Relaxed structures from a DFT study of one Y atom on free-standing pristine monolayer 1H-WS2

They can include metastable forms and reference structures, such as a clean host or a free molecule. Learned potentials proposed many of the starting structures, and made any amorphous part.

A slab (S54W27Y, net moment 1 μB), relaxed in r2SCAN+rVV10:
82
Lattice="14.2655 8.2362 0 -14.2655 8.2362 0 0 0 17" pbc="T T F"
S 1.589 0.918 5.958
S -3.173 3.66 5.965
S 0 3.66 5.965
S 3.172 3.66 5.965
S 6.345 3.664 5.966
S -11.096 6.408 5.965
S -7.927 6.407 5.963
S -4.757 6.406 5.963
S -1.586 6.4 5.966
S 1.584 6.405 5.963
S 4.754 6.406 5.963
S 7.924 6.407 5.965
S 11.102 6.41 5.987
S -3.169 9.149 5.965
S -0.003 9.149 5.965
S 12.679 9.143 5.987
S -9.511 9.154 5.965
S -6.341 9.152 5.963
S 3.168 9.151 5.963
S 6.338 9.154 5.965
S 9.504 9.154 5.957
S -4.755 11.896 5.966
S -1.586 11.891 5.957
S 1.583 11.896 5.965
S 4.748 11.9 5.966
S 7.921 11.896 5.965
S -0.009 14.646 5.987
W 0.017 1.83 7.53
W 3.169 1.83 7.53
W -7.929 4.577 7.527
W -4.759 4.577 7.527
W -1.586 4.57 7.531
W 1.587 4.577 7.528
W 4.757 4.577 7.528
W 7.929 4.579 7.531
W -12.673 7.337 7.53
W -9.509 7.323 7.528
W -6.341 7.321 7.527
W -3.171 7.318 7.527
W -0.001 7.318 7.527
W 3.169 7.321 7.527
W 6.336 7.323 7.527
W 9.501 7.336 7.529
W -7.924 10.068 7.528
W -4.756 10.063 7.528
W -1.586 10.067 7.53
W 1.584 10.063 7.527
W 4.752 10.068 7.527
W 7.924 10.067 7.53
W 11.077 10.066 7.529
W -3.161 12.797 7.53
W -0.011 12.797 7.529
W 3.164 12.815 7.531
W 12.679 7.321 7.557
S -1.586 0.937 9.134
S 1.587 0.917 9.108
S -6.345 3.663 9.092
S -3.178 3.664 9.095
S 0.006 3.664 9.095
S 3.173 3.663 9.092
S 6.342 3.662 9.091
S -11.09 6.41 9.095
S -7.925 6.407 9.091
S -4.758 6.407 9.091
S -1.586 6.402 9.09
S 1.586 6.407 9.091
S 4.753 6.407 9.091
S 7.917 6.41 9.095
S 11.076 6.396 9.134
S -6.341 9.15 9.091
S -3.172 9.147 9.092
S 0 9.147 9.092
S 3.169 9.15 9.091
S -9.507 9.153 9.092
S 6.335 9.153 9.092
S 9.506 9.153 9.108
S -4.756 11.889 9.095
S -1.586 11.893 9.108
S 1.584 11.889 9.095
S 4.751 11.898 9.09
S 0.018 14.631 9.134
Y 12.681 7.322 11.043

A slab (S54W27Y, net moment 1 μB), relaxed in r2SCAN+rVV10:
82
Lattice="14.2655 8.2362 0 -14.2655 8.2362 0 0 0 17" pbc="T T F"
S -6.354 3.668 6.174
S -3.171 3.657 6.195
S 3.169 3.657 6.196
S 6.352 3.668 6.174
S -7.948 6.417 6.181
S -4.766 6.406 6.169
S -1.586 6.382 6.18
S 1.584 6.382 6.18
S 4.764 6.406 6.168
S 7.946 6.417 6.181
S -3.173 9.141 6.164
S -0.001 9.134 6.164
S 3.171 9.142 6.164
S -9.509 9.152 6.195
S -6.337 9.157 6.169
S 6.335 9.157 6.169
S 9.507 9.152 6.195
S -4.738 11.913 6.179
S -1.594 11.889 6.182
S 1.592 11.889 6.181
S 4.736 11.913 6.179
S -0.001 14.615 6.242
S -1.574 0.913 6.295
S 1.572 0.913 6.294
S -0.001 3.609 6.25
S -11.157 6.448 6.257
S 11.154 6.448 6.257
W -7.938 4.584 7.742
W -4.769 4.584 7.74
W 4.768 4.585 7.74
W 7.935 4.584 7.742
W -6.347 7.325 7.736
W -3.176 7.315 7.732
W -0.001 7.31 7.737
W 3.174 7.315 7.732
W 6.345 7.325 7.735
W -1.588 10.045 7.731
W 1.586 10.046 7.731
W -7.911 10.075 7.741
W -4.75 10.068 7.732
W 4.748 10.069 7.732
W 7.909 10.075 7.741
W -1.596 4.576 7.77
W 1.594 4.576 7.77
W -9.502 7.338 7.767
W 9.499 7.338 7.767
W -11.043 10.09 7.778
W 11.041 10.091 7.778
W -0.001 12.746 7.76
W -3.161 12.804 7.761
W 3.159 12.803 7.761
W -1.491 15.561 7.835
W 1.488 15.562 7.835
W -0.001 1.818 7.864
S -6.358 3.67 9.303
S -3.207 3.7 9.328
S 3.205 3.7 9.327
S 6.356 3.671 9.303
S -7.919 6.406 9.315
S -4.764 6.415 9.298
S -1.592 6.418 9.31
S 1.59 6.419 9.309
S 4.762 6.415 9.298
S 7.916 6.406 9.315
S -3.175 9.14 9.294
S -0.001 9.135 9.297
S 3.173 9.14 9.294
S -9.456 9.161 9.33
S -6.327 9.155 9.298
S 6.324 9.155 9.298
S 9.454 9.161 9.33
S -1.604 11.841 9.317
S 1.602 11.842 9.317
S -4.756 11.891 9.308
S 4.753 11.891 9.308
S -3.165 14.642 9.331
S 3.162 14.642 9.331
S -0.001 3.701 9.357
S -1.748 1.048 9.516
S 1.746 1.049 9.516
S -0.002 14.402 9.496
Y -0.002 16.428 10.836

A slab (S54W27Y, net moment 1 μB), relaxed in r2SCAN+rVV10:
82
Lattice="14.2655 8.2362 0 -14.2655 8.2362 0 0 0 17" pbc="T T F"
S -1.559 0.909 5.989
S 0.018 3.64 5.99
S -6.323 3.652 5.967
S -3.157 3.653 5.96
S 3.193 3.652 5.96
S -7.913 6.398 5.968
S -4.74 6.394 5.967
S -1.568 6.394 5.968
S 1.605 6.393 5.968
S 4.777 6.394 5.967
S 7.95 6.398 5.968
S -12.67 9.145 5.989
S -9.492 9.142 5.967
S -6.323 9.141 5.965
S -3.152 9.139 5.965
S 0.018 9.133 5.968
S 3.189 9.139 5.965
S 6.359 9.141 5.965
S 9.529 9.142 5.968
S -7.906 11.888 5.967
S -4.736 11.885 5.964
S -1.565 11.883 5.966
S 1.602 11.883 5.966
S 4.773 11.885 5.964
S -3.15 14.63 5.967
S 0.019 14.625 5.958
S 3.187 14.63 5.967
W -3.16 1.836 7.532
W -7.91 4.566 7.529
W -4.737 4.565 7.532
W -1.585 4.563 7.532
W 1.621 4.563 7.532
W 4.774 4.564 7.532
W -9.498 7.313 7.533
W -6.325 7.312 7.529
W -3.155 7.311 7.53
W 0.018 7.304 7.533
W 3.191 7.311 7.529
W 6.361 7.311 7.529
W 9.534 7.313 7.533
W -11.069 10.071 7.532
W -7.905 10.057 7.529
W -4.737 10.055 7.528
W -1.567 10.052 7.529
W 1.604 10.052 7.529
W 4.774 10.055 7.528
W 7.941 10.058 7.529
W -6.319 12.802 7.529
W -3.152 12.797 7.529
W 0.019 12.801 7.531
W 3.188 12.797 7.529
W -1.556 15.531 7.53
W 1.593 15.531 7.53
W 0.019 1.818 7.56
S -6.327 3.651 9.094
S -3.156 3.652 9.11
S 0.019 3.671 9.136
S 3.192 3.651 9.11
S -7.911 6.397 9.092
S -4.741 6.398 9.094
S -1.574 6.398 9.097
S 1.61 6.398 9.097
S 4.777 6.397 9.094
S 7.947 6.396 9.092
S -12.644 9.128 9.137
S -9.485 9.144 9.097
S -6.32 9.141 9.093
S -3.153 9.141 9.093
S 0.018 9.137 9.092
S 3.19 9.141 9.092
S 6.357 9.141 9.093
S 9.522 9.145 9.097
S 12.679 9.127 9.137
S -7.902 11.887 9.094
S -4.736 11.884 9.092
S -1.567 11.881 9.093
S 1.604 11.881 9.093
S 4.773 11.884 9.092
S -3.151 14.623 9.096
S 0.018 14.627 9.109
S 3.187 14.623 9.096
Y 0.016 1.819 11.042

A slab (S54W27Y, net moment 1 μB), relaxed in r2SCAN+rVV10:
82
Lattice="14.2655 8.2362 0 -14.2655 8.2362 0 0 0 17" pbc="T T F"
S 12.222 8.819 6.722
S 1.599 6.724 6.832
S -9.288 8.991 6.827
S 0.093 3.965 6.919
S -7.843 6.317 6.927
S -4.7 6.337 6.938
S 7.803 6.315 6.923
S -11.073 6.399 6.942
S 4.705 6.403 6.933
S -1.575 6.559 6.886
S 9.253 9.003 6.875
S -12.558 9.122 6.934
S -6.276 9.073 6.925
S 6.245 9.127 6.925
S -3.172 9.171 6.927
S -0.024 9.286 6.922
S 3.158 9.27 6.92
S -7.966 11.835 6.932
S -4.827 11.832 6.919
S 7.964 11.84 6.936
S -1.626 11.925 6.93
S 4.771 11.919 6.926
S 1.574 11.963 6.933
S -3.331 14.504 6.934
S -0.055 14.656 6.949
S -3.07 3.529 7.01
S 3.134 3.632 6.978
Y -0.939 1.915 8.501
W 1.433 2.675 8.498
W -4.698 4.499 8.499
W 4.747 4.566 8.497
W -1.559 4.834 8.499
W 1.619 5.114 8.498
W -9.403 7.242 8.498
W -6.28 7.249 8.499
W 9.346 7.214 8.499
W 6.261 7.294 8.498
W -3.153 7.354 8.499
W -0.004 7.491 8.499
W 3.171 7.464 8.498
W -10.689 9.773 8.498
W 10.748 9.803 8.5
W -7.851 9.979 8.498
W -4.756 10.03 8.498
W 7.817 9.996 8.499
W -1.613 10.123 8.499
W 4.727 10.113 8.499
W 1.569 10.157 8.499
W -6.409 12.735 8.498
W -3.273 12.733 8.499
W -0.034 12.842 8.499
W 3.189 12.828 8.499
W 6.386 12.758 8.499
W -1.757 15.402 8.499
W 1.569 15.518 8.499
S -3.07 3.529 9.989
S 3.134 3.632 10.017
S -0.054 14.656 10.049
S 0.094 3.966 10.078
S -7.843 6.317 10.071
S -4.7 6.337 10.06
S 7.802 6.315 10.074
S -11.073 6.399 10.055
S 4.705 6.402 10.062
S -1.575 6.559 10.112
S 9.252 9.002 10.123
S -12.557 9.123 10.063
S -6.276 9.074 10.072
S 6.244 9.126 10.072
S -3.172 9.171 10.07
S -0.024 9.286 10.075
S 3.158 9.269 10.077
S -7.967 11.835 10.063
S -4.828 11.832 10.077
S 7.964 11.84 10.062
S -1.627 11.925 10.067
S 4.771 11.919 10.072
S 1.574 11.962 10.065
S -3.332 14.504 10.064
S 1.6 6.723 10.164
S -9.288 8.991 10.169
S 12.221 8.818 10.278
